Relaxed crystal structures

FeO(OH) (I4/m), relaxed in r2SCAN+U:
{"group": "I4/m", "cell": {"a": 10.512, "c": 3.035}, "sites": [["Fe", "8h", 0.3542, 0.1479, 0], ["O", "8h", 0.1598, 0.2096, 0], ["O", "8h", 0.5342, 0.1682, 0], ["H", "8h", 0.0855, 0.1565, 0]]}

FeO(OH) (I212121), relaxed in r2SCAN+U:
{"group": "I2_12_12_1", "cell": {"a": 5.482, "b": 5.34, "c": 8.263}, "sites": [["Fe", "4c", 0, 0.25, 0.1348], ["O", "4a", 0.1346, 0, 0.25], ["O", "4b", 0.25, 0.404, 0], ["H", "4b", 0.25, 0.5845, 0]]}

FeO(OH) (Cm), relaxed in r2SCAN+U:
{"group": "Cm", "cell": {"a": 14.915, "b": 3.043, "c": 9.888, "beta": 81.94}, "sites": [["Fe", "2a", 0.9946, 0.5, 0.008], ["Fe", "2a", 0.0262, 0, 0.2729], ["Fe", "2a", 0.9967, 0, 0.7003], ["Fe", "2a", 0.1631, 0.5, 0.4727], ["Fe", "2a", 0.3625, 0, 0.4972], ["O", "2a", 0.9468, 0, 0.1136], ["O", "2a", 0.092, 0.5, 0.138], ["O", "2a", 0.0663, 0, 0.8831], ["O", "2a", 0.9314, 0.5, 0.8392], ["O", "2a", 0.1299, 0, 0.3685], ["O", "2a", 0.9643, 0.5, 0.361], ["O", "2a", 0.8943, 0, 0.6075], ["O", "2a", 0.0647, 0.5, 0.6224], ["O", "2a", 0.3022, 0.5, 0.3885], ["O", "2a", 0.2252, 0, 0.5808], ["H", "2a", 0.1567, 0.5, 0.134], ["H", "2a", 0.1305, 0, 0.884], ["H", "2a", 0.8671, 0.5, 0.8394], ["H", "2a", 0.3271, 0.5, 0.2926], ["H", "2a", 0.2017, 0, 0.6761]]}

FeO(OH) (Pnma), relaxed in r2SCAN+U:
{"group": "Pnma", "cell": {"a": 5.442, "b": 3.376, "c": 8.938}, "sites": [["Fe", "4c", 0.1479, 0.25, 0.1095], ["O", "4c", 0.8179, 0.25, 0.9897], ["O", "4c", 0.4791, 0.25, 0.2018], ["H", "4c", 0.603, 0.25, 0.1196]]}

FeO(OH) (Cm), relaxed in r2SCAN+U:
{"group": "Cm", "cell": {"a": 18.239, "b": 3.124, "c": 9.5, "beta": 115.11}, "sites": [["Fe", "2a", 0.0544, 0, 0.9206], ["Fe", "2a", 0.9267, 0.5, 0.0321], ["Fe", "2a", 0.2519, 0.5, -0.0313], ["Fe", "2a", 0.0564, 0.5, 0.6058], ["Fe", "2a", 0.9292, 0, 0.3485], ["O", "2a", 0.9337, 0, 0.882], ["O", "2a", 0.0539, 0.5, 0.074], ["O", "2a", 0.1778, 0, 0.0072], ["O", "2a", 0.8126, 0.5, 0.9518], ["O", "2a", 0.041, 0.5, 0.7916], ["O", "2a", 0.9462, 0, 0.1659], ["O", "2a", 0.1765, 0.5, 0.7473], ["O", "2a", 0.8064, 0, 0.2084], ["O", "2a", 0.9317, 0.5, 0.4626], ["O", "2a", 0.0544, 0, 0.4929], ["H", "2a", 0.8987, 0, 0.7725], ["H", "2a", 0.0824, 0.5, 0.1857], ["H", "2a", 0.207, 0.5, 0.686], ["H", "2a", 0.7786, 0, 0.2746], ["H", "2a", 0.2055, 0, 0.1192]]}

FeO(OH) (Pm), relaxed in r2SCAN+U:
{"group": "Pm", "cell": {"a": 9.638, "b": 3.081, "c": 8.679, "beta": 107.28}, "sites": [["Fe", "1a", 0.1653, 0, 0.0415], ["Fe", "1b", 0.8384, 0.5, 0.9572], ["Fe", "1b", 0.4543, 0.5, 0.3024], ["Fe", "1a", 0.5645, 0, 0.6665], ["Fe", "1b", 0.4226, 0.5, 0.9315], ["O", "1a", 0.9506, 0, 0.8757], ["O", "1b", 0.0499, 0.5, 0.1223], ["O", "1a", 0.3198, 0, 0.24], ["O", "1b", 0.6895, 0.5, 0.758], ["O", "1b", 0.2295, 0.5, 0.9391], ["O", "1a", 0.7831, 0, 0.0695], ["O", "1b", 0.5396, 0.5, 0.1368], ["O", "1a", 0.4529, 0, 0.8174], ["O", "1b", 0.4284, 0.5, 0.5389], ["O", "1a", 0.5982, 0, 0.4377], ["H", "1a", 0.9353, 0, 0.7612], ["H", "1b", 0.0614, 0.5, 0.236], ["H", "1b", 0.3319, 0.5, 0.5489], ["H", "1a", 0.69, 0, 0.4151], ["H", "1a", 0.6917, 0, 0.0959]]}
